Relaxed structures from a DFT study of the gas-phase protolysis Co(CH2CHCH2)(CO)3 + HCl → CoCl(CO)3 + CH3CHCH2

They can include metastable forms and fragments. Learned potentials proposed many of the starting structures.

The products' complex (6 C, 1 Cl, 1 Co, 6 H and 3 O atoms, singlet), relaxed in ωB97X-D3(BJ):
17
pbc="F F F"
Co -0.486 0.105 -0.914
C 1.133 -0.799 1.608
H 1.938 -0.559 2.322
H 0.214 -0.961 2.191
C 0.989 0.333 0.62
H 1.869 0.544 0.005
C 0.034 1.333 0.726
H -0.707 1.3 1.533
H 0.191 2.3 0.246
C 0.262 -1.309 -1.818
O 0.77 -2.138 -2.402
C -1.543 -0.91 0.105
O -2.225 -1.545 0.754
C -1.898 1.029 -1.653
O -2.718 1.637 -2.149
Cl 0.769 1.383 -2.289
H 1.408 -1.744 1.116
